Relaxed surfaces of CoMn2As3 (R-3m)

Miller indices refer to the conventional cell with roughly a = 3.7 Å, c = 24.8 Å. A slab's termination, or an adsorbate's site, needn't be the most stable one. Unless it was free, the lattice is the bulk crystal's, which may come from another functional.

A (01-15) slab (24 As, 8 Co and 16 Mn atoms, net moment 63.7 μB), relaxed in r2SCAN with the first 22 atoms held:
48
Lattice="7.3982 0 0 1.8496 9.8314 0 0 0 25.0398" pbc="T T F"
As 3.699 5.99 11.014
As 7.398 5.99 11.014
Mn 1.85 4.135 11.086
Mn 5.549 4.135 11.086
As 3.699 2.306 11.175
As 7.398 2.306 11.175
Mn 1.85 0.477 11.264
Mn 5.549 0.477 11.264
As 1.85 8.454 11.336
As 5.549 8.454 11.336
Co 1.85 6.352 12.52
Co 5.549 6.352 12.52
As 1.85 4.25 13.704
As 5.549 4.25 13.704
Mn 3.699 2.396 13.776
Mn 7.398 2.396 13.776
As 1.85 0.566 13.865
As 5.549 0.566 13.865
As 3.699 6.714 14.026
As 7.398 6.714 14.026
Mn 1.85 8.568 13.954
Mn 5.549 8.568 13.954
As 1.853 7.579 8.206
As 5.552 7.601 8.241
As 5.555 3.977 8.451
As 1.866 4.099 8.452
Mn 3.792 5.781 8.506
Mn 7.318 5.791 8.509
As 2.015 0.385 8.565
As 5.367 0.385 8.6
Mn 7.464 2.274 8.628
Mn 3.671 2.273 8.69
Co 1.846 9.602 9.267
Co 3.732 8.062 9.795
Co 7.367 8.059 9.795
Co 3.667 4.642 15.245
Co 7.43 4.645 15.245
Co 5.553 3.102 15.773
Mn 1.877 0.599 16.35
Mn 5.483 0.598 16.412
As 7.58 2.487 16.44
As 3.534 2.488 16.475
Mn 3.606 6.922 16.534
Mn 7.478 6.913 16.531
As 5.533 8.604 16.588
As 1.843 8.726 16.589
As 1.847 5.102 16.799
As 5.546 5.125 16.833

A (01-15) slab (12 As, 4 Co and 8 Mn atoms, net moment 31.4 μB), relaxed in r2SCAN with the first 12 atoms held:
24
Lattice="3.6991 0 0 1.8496 9.8314 0 0 0 23.8557" pbc="T T F"
As 1.85 4.25 9.83
Mn 3.699 2.396 9.902
As 1.85 0.566 9.991
Mn 1.85 8.568 10.079
As 3.699 6.714 10.152
Co 3.699 4.612 11.336
As 3.699 2.51 12.52
Mn 1.85 0.656 12.592
As 1.85 8.658 12.681
As 1.85 4.974 12.842
Mn 3.699 6.829 12.769
Co 1.85 2.872 14.026
As 3.699 5.768 7.123
As 3.699 2.206 7.305
Mn 1.85 3.974 7.341
Mn 1.85 0.367 7.499
As 1.85 8.482 7.539
Co 1.85 6.328 8.595
Co 3.699 1.168 14.494
Mn 1.85 8.469 15.237
Mn 1.85 5.032 15.372
As 3.699 6.754 15.415
As 1.85 0.427 15.59
As 3.699 3.193 15.603

A (01-12) slab (12 As, 4 Co and 8 Mn atoms, net moment 32.6 μB), relaxed in r2SCAN with the first 10 atoms held:
24
Lattice="3.6991 0 0 0 8.5271 0 0 0 26.2138" pbc="T T F"
Mn 0 4.367 10.895
As 1.85 2.659 11.556
Co 0 6.922 11.556
Mn 0 0.951 12.217
As 1.85 7.741 12.871
As 0 5.302 13.343
Mn 1.85 3.564 13.996
As 0 1.856 14.658
Co 1.85 6.12 14.658
Mn 1.85 0.149 15.319
As 0 6.849 7.239
Mn 1.85 5.125 7.902
As 0 3.451 8.483
Co 1.85 7.587 8.523
Mn 1.85 1.771 9.129
As 0 0.02 9.676
As 1.85 6.097 10.308
As 0 6.945 15.906
As 1.85 4.495 16.538
Mn 0 2.744 17.085
As 1.85 1.064 17.731
Co 0 5.456 17.69
Mn 0 7.918 18.312
As 1.85 6.194 18.975

A (01-18) slab (15 As, 5 Co and 10 Mn atoms, net moment 41.1 μB), relaxed in r2SCAN:
30
Lattice="3.6991 0 0 0 11.8798 0 0 0 24.5396" pbc="T T F"
As 0 0.352 7.224
Mn 1.85 2.021 7.674
As 0 3.897 7.839
Co 0 9.974 7.94
Mn 1.85 5.689 8.195
As 0 7.572 8.299
As 1.85 9.904 9.312
Mn 0 11.785 9.731
Co 1.85 7.592 9.989
As 1.85 1.687 10.205
Mn 0 3.497 10.365
As 1.85 5.301 10.744
As 0 7.628 11.517
Mn 1.85 9.472 11.844
Co 0 5.33 12.27
As 0 11.27 12.27
Mn 1.85 1.189 12.696
As 0 3.032 13.022
As 1.85 5.359 13.796
Mn 0 7.164 14.175
As 1.85 8.973 14.334
Co 1.85 3.068 14.55
Mn 0 10.755 14.809
As 1.85 0.757 15.227
As 0 3.088 16.24
Mn 1.85 4.972 16.345
Co 0 0.687 16.6
As 0 6.763 16.7
Mn 1.85 8.639 16.865
As 0 10.308 17.315

A (01-15) slab (12 As, 4 Co and 8 Mn atoms, net moment 28.9 μB), relaxed in RPBE with the first 12 atoms held:
24
Lattice="3.6963 0 0 1.8482 9.8733 0 0 0 23.8817" pbc="T T F"
Co 3.696 8.144 9.834
As 3.696 6.02 11.006
Mn 1.848 4.162 11.081
As 3.696 2.342 11.18
Mn 1.848 0.522 11.28
As 1.848 8.538 11.355
Co 1.848 6.414 12.527
As 1.848 4.29 13.699
Mn 3.696 2.432 13.774
As 1.848 0.612 13.874
As 3.696 6.808 14.048
Mn 1.848 8.666 13.973
As 1.848 0.816 8.181
As 1.848 7.838 8.245
As 1.848 4.264 8.438
Mn 3.696 5.977 8.481
Mn 3.696 2.569 8.657
Co 3.696 0.058 9.373
Co 3.696 4.701 15.309
As 3.696 2.528 16.325
Mn 1.848 0.804 16.351
Mn 3.696 7.098 16.52
As 1.848 8.86 16.605
As 1.848 5.295 16.778

A (01-15) slab (12 As, 4 Co and 8 Mn atoms, net moment 28.9 μB), relaxed in RPBE with the first 12 atoms held:
24
Lattice="3.6963 0 0 1.8482 9.8733 0 0 0 23.8817" pbc="T T F"
As 1.848 0.816 6.931
As 1.848 7.838 6.995
As 1.848 4.264 7.188
Mn 3.696 5.977 7.231
Mn 3.696 2.569 7.407
Co 3.696 0.058 8.123
Co 3.696 8.144 8.584
Mn 1.848 4.162 9.831
As 3.696 6.02 9.756
As 3.696 2.342 9.93
Mn 1.848 0.522 10.03
As 1.848 8.538 10.105
Co 1.848 6.396 11.264
As 1.848 0.609 12.515
As 1.848 4.301 12.529
Mn 3.696 2.437 12.586
As 3.696 6.748 12.749
Mn 1.848 8.665 12.809
Co 3.696 4.708 14.094
Mn 1.848 0.807 15.003
As 3.696 2.531 15.114
Mn 3.696 7.143 15.216
As 1.848 8.889 15.416
As 1.848 5.347 15.544

A (01-15) slab (12 As, 4 Co and 8 Mn atoms, net moment 29.1 μB), relaxed in RPBE with the first 12 atoms held:
24
Lattice="3.6963 0 0 1.8482 9.8733 0 0 0 23.8817" pbc="T T F"
As 1.848 5.295 5.853
As 1.848 8.86 6.026
Mn 3.696 7.098 6.112
Mn 1.848 0.804 6.281
As 3.696 2.528 6.307
Co 3.696 4.701 7.323
As 3.696 6.808 8.584
Mn 1.848 8.666 8.659
As 1.848 0.612 8.758
Mn 3.696 2.432 8.857
As 1.848 4.29 8.932
Co 1.848 6.414 10.105
As 3.696 2.434 11.35
As 1.848 8.608 11.315
As 3.696 6.058 11.587
Mn 1.848 4.214 11.693
Mn 1.848 0.658 11.752
Co 3.696 8.072 12.816
Co 1.848 9.732 13.468
Mn 3.696 2.467 13.868
Mn 3.696 5.823 14.096
As 1.848 4.142 14.323
As 1.848 7.63 14.422
As 1.848 0.765 14.513

A (01-15) slab with H added as an adsorbate (24 As, 8 Co, 1 H and 16 Mn atoms, net moment 58 μB), relaxed in RPBE with the first 24 atoms held:
49
Lattice="7.3926 0 0 1.8482 9.8733 0 0 0 23.8817" pbc="T T F"
As 1.848 0.816 6.931
As 5.544 0.816 6.931
As 1.848 7.838 6.995
As 5.544 7.838 6.995
As 1.848 4.264 7.188
As 5.544 4.264 7.188
Mn 3.696 5.977 7.231
Mn 7.392 5.977 7.231
Mn 3.696 2.569 7.407
Mn 7.392 2.569 7.407
Co 3.696 0.058 8.123
Co 7.392 0.058 8.123
Co 3.696 8.144 8.584
Co 7.393 8.144 8.584
Mn 1.848 4.162 9.831
Mn 5.544 4.162 9.831
As 3.696 6.02 9.756
As 7.393 6.02 9.756
As 3.696 2.342 9.93
As 7.393 2.342 9.93
Mn 1.848 0.522 10.03
Mn 5.544 0.522 10.03
As 1.848 8.538 10.105
As 5.544 8.538 10.105
Co 1.847 6.406 11.269
Co 5.544 6.401 11.258
As 1.853 0.617 12.511
As 5.542 0.598 12.51
As 1.847 4.264 12.476
As 5.544 4.316 12.548
Mn 3.712 2.43 12.588
Mn 7.379 2.429 12.591
As 3.708 6.751 12.747
As 7.379 6.753 12.749
Mn 1.853 8.661 12.813
Mn 5.54 8.661 12.845
Co 3.693 4.706 14.095
Co 7.394 4.711 14.098
Mn 1.833 0.828 14.993
Mn 5.555 0.835 14.986
As 3.695 2.545 15.109
As 7.391 2.548 15.118
Mn 3.781 7.185 15.211
Mn 7.303 7.182 15.215
As 1.846 8.883 15.399
As 1.851 5.402 15.494
As 5.544 8.964 15.496
As 5.541 5.331 15.553
H 1.852 4.757 16.89

A (01-15) slab with S added as an adsorbate (24 As, 8 Co, 16 Mn and 1 S atoms, net moment 57.7 μB), relaxed in RPBE with the first 24 atoms held:
49
Lattice="7.3926 0 0 1.8482 9.8733 0 0 0 23.8817" pbc="T T F"
As 1.848 0.816 6.931
As 5.544 0.816 6.931
As 1.848 7.838 6.995
As 5.544 7.838 6.995
As 1.848 4.264 7.188
As 5.544 4.264 7.188
Mn 3.696 5.977 7.231
Mn 7.392 5.977 7.231
Mn 3.696 2.569 7.407
Mn 7.392 2.569 7.407
Co 3.696 0.058 8.123
Co 7.392 0.058 8.123
Co 3.696 8.144 8.584
Co 7.393 8.144 8.584
Mn 1.848 4.162 9.831
Mn 5.544 4.162 9.831
As 3.696 6.02 9.756
As 7.393 6.02 9.756
As 3.696 2.342 9.93
As 7.393 2.342 9.93
Mn 1.848 0.522 10.03
Mn 5.544 0.522 10.03
As 1.848 8.538 10.105
As 5.544 8.538 10.105
Co 1.848 6.4 11.268
Co 5.544 6.411 11.301
As 1.825 0.605 12.514
As 5.568 0.634 12.504
Mn 7.414 2.465 12.55
As 1.848 4.32 12.511
As 5.543 4.282 12.481
Mn 3.676 2.439 12.6
Mn 1.837 8.655 12.738
As 3.683 6.788 12.811
As 7.405 6.768 12.811
Mn 5.554 8.683 12.757
Co 3.749 4.729 14.093
Co 7.336 4.704 14.101
Mn 5.44 0.769 14.973
Mn 1.945 0.877 14.993
As 7.334 2.453 15.061
As 3.765 2.574 15.142
As 1.871 9.059 15.199
Mn 3.598 7.1 15.365
Mn 7.488 7.125 15.354
As 5.523 8.814 15.354
As 1.837 4.766 15.568
As 5.552 5.368 15.585
S 1.839 6.595 16.977

A (01-15) slab (24 As, 8 Co and 16 Mn atoms, net moment 57.6 μB), relaxed in RPBE with the first 24 atoms held:
48
Lattice="7.3926 0 0 1.8482 9.8733 0 0 0 23.8817" pbc="T T F"
As 1.848 0.816 6.931
As 5.544 0.816 6.931
As 1.848 7.838 6.995
As 5.544 7.838 6.995
As 1.848 4.264 7.188
As 5.544 4.264 7.188
Mn 3.696 5.977 7.231
Mn 7.392 5.977 7.231
Mn 3.696 2.569 7.407
Mn 7.392 2.569 7.407
Co 3.696 0.058 8.123
Co 7.392 0.058 8.123
Co 3.696 8.144 8.584
Co 7.393 8.144 8.584
Mn 1.848 4.162 9.831
Mn 5.544 4.162 9.831
As 3.696 6.02 9.756
As 7.393 6.02 9.756
As 3.696 2.342 9.93
As 7.393 2.342 9.93
Mn 1.848 0.522 10.03
Mn 5.544 0.522 10.03
As 1.848 8.538 10.105
As 5.544 8.538 10.105
Co 1.847 6.401 11.258
Co 5.544 6.401 11.258
As 1.846 0.617 12.514
As 5.547 0.617 12.513
As 1.846 4.304 12.527
As 5.543 4.306 12.53
Mn 3.697 2.444 12.593
Mn 7.392 2.446 12.593
As 3.695 6.752 12.742
As 7.391 6.756 12.742
Mn 1.848 8.67 12.804
Mn 5.544 8.674 12.809
Co 3.695 4.717 14.091
Co 7.391 4.72 14.088
Mn 1.841 0.821 15.002
Mn 5.544 0.826 14.999
As 3.692 2.544 15.122
As 7.39 2.55 15.122
Mn 3.705 7.16 15.208
Mn 7.377 7.157 15.208
As 1.845 8.898 15.404
As 5.543 8.913 15.423
As 1.847 5.377 15.541
As 5.543 5.357 15.543
